Relaxed structures from a DFT study of gaseous As(SiMe3)Cl2; name: dichloro(trimethylsilyl)arsine

They can include metastable forms and fragments. An ion may have rearranged or come apart. Learned potentials proposed many of the starting structures.

The neutral form of As(SiMe3)Cl2 (1 As, 3 C, 2 Cl, 9 H and 1 Si atoms, singlet), relaxed in ωB97X-D3(BJ):
16
pbc="F F F"
As 1.693 0.55 1.591
C -1.602 0.734 0.817
Si -0.067 -0.065 0.114
C -0.153 -1.929 0.195
C 0.315 0.544 -1.601
H -1.497 1.829 0.838
H -1.807 0.386 1.842
H -2.479 0.488 0.197
H 0.793 -2.378 -0.144
H -0.355 -2.281 1.218
H -0.96 -2.303 -0.456
H -0.501 0.263 -2.287
H 0.418 1.639 -1.615
H 1.25 0.104 -1.975
Cl 1.686 2.648 0.977
Cl 3.265 -0.23 0.289

The cation of As(SiMe3)Cl2 (1 As, 3 C, 2 Cl, 9 H and 1 Si atoms, charge +1, doublet), relaxed in ωB97X-D3(BJ):
16
pbc="F F F"
As -1.74 1.2 -0.869
C -0.852 -1.479 1.006
Si 0.133 -0.275 0.02
C 0.857 -0.857 -1.57
C 1.079 1 0.956
H -1.521 -2.085 0.377
H -0.146 -2.17 1.501
H -1.438 -0.985 1.795
H 1.735 -1.484 -1.332
H 1.209 -0.021 -2.193
H 0.154 -1.475 -2.148
H 0.488 1.443 1.771
H 1.949 0.49 1.411
H 1.463 1.797 0.303
Cl -0.784 2.792 -1.855
Cl -2.584 2.109 0.827

The anion of As(SiMe3)Cl2 (1 As, 3 C, 2 Cl, 9 H and 1 Si atoms, charge -1, doublet), relaxed in ωB97X-D3(BJ):
16
pbc="F F F"
As -1.947 -0.235 1.581
C 0.662 -1.656 -0.229
Si -0.125 0.019 0.099
C -0.616 0.761 -1.558
C 1.158 1.183 0.833
H 0.981 -2.113 0.72
H 1.538 -1.552 -0.892
H -0.063 -2.33 -0.715
H -1.292 0.094 -2.111
H -1.143 1.719 -1.422
H 0.292 0.941 -2.16
H 2.006 1.296 0.134
H 0.721 2.181 1.003
H 1.528 0.799 1.794
Cl -3.53 -0.192 -0.283
Cl -0.17 -0.914 3.208

The neutral form of As(SiMe3)Cl (1 As, 3 C, 1 Cl, 9 H and 1 Si atoms, doublet), relaxed in ωB97X-D3(BJ):
15
pbc="F F F"
As 0.166 2.571 -0.032
C 1.873 -0.345 -0.434
Si 0.13 0.209 -0.03
C -0.385 -0.38 1.667
C -1.077 -0.372 -1.332
H 2.194 0.021 -1.422
H 1.93 -1.446 -0.45
H 2.595 0.016 0.316
H -1.376 0.019 1.931
H -0.439 -1.481 1.689
H 0.332 -0.056 2.437
H -1.137 -1.473 -1.333
H -0.77 -0.045 -2.337
H -2.083 0.027 -1.133
Cl -1.952 2.736 0.464

The cation of As(SiMe3)Cl (1 As, 3 C, 1 Cl, 9 H and 1 Si atoms, charge +1, triplet), relaxed in ωB97X-D3(BJ):
15
pbc="F F F"
As 1.443 3.154 -0.623
C 1.669 -0.613 0.105
Si -0.08 -0.043 0.101
C -1.169 -0.703 1.427
C -0.849 0.219 -1.55
H 2.295 -0.055 -0.608
H 1.685 -1.672 -0.205
H 2.118 -0.551 1.108
H -2.134 -0.177 1.466
H -1.374 -1.765 1.205
H -0.688 -0.655 2.415
H -1.044 -0.77 -1.999
H -0.188 0.766 -2.239
H -1.811 0.747 -1.474
Cl 0.128 2.117 0.87

The anion of As(SiMe3)Cl (1 As, 3 C, 1 Cl, 9 H and 1 Si atoms, charge -1, singlet), relaxed in ωB97X-D3(BJ):
15
pbc="F F F"
As -0.952 -2.409 -0.539
C -0.428 0.312 1.639
Si -0.193 -0.286 -0.141
C 1.644 -0.029 -0.514
C -1.155 0.911 -1.256
H 0.006 1.315 1.8
H -1.5 0.344 1.892
H 0.058 -0.396 2.329
H 2.238 -0.755 0.065
H 1.845 -0.209 -1.583
H 1.982 0.99 -0.253
H -2.235 0.864 -1.041
H -0.819 1.951 -1.097
H -1.007 0.662 -2.319
Cl 0.516 -3.267 1.017
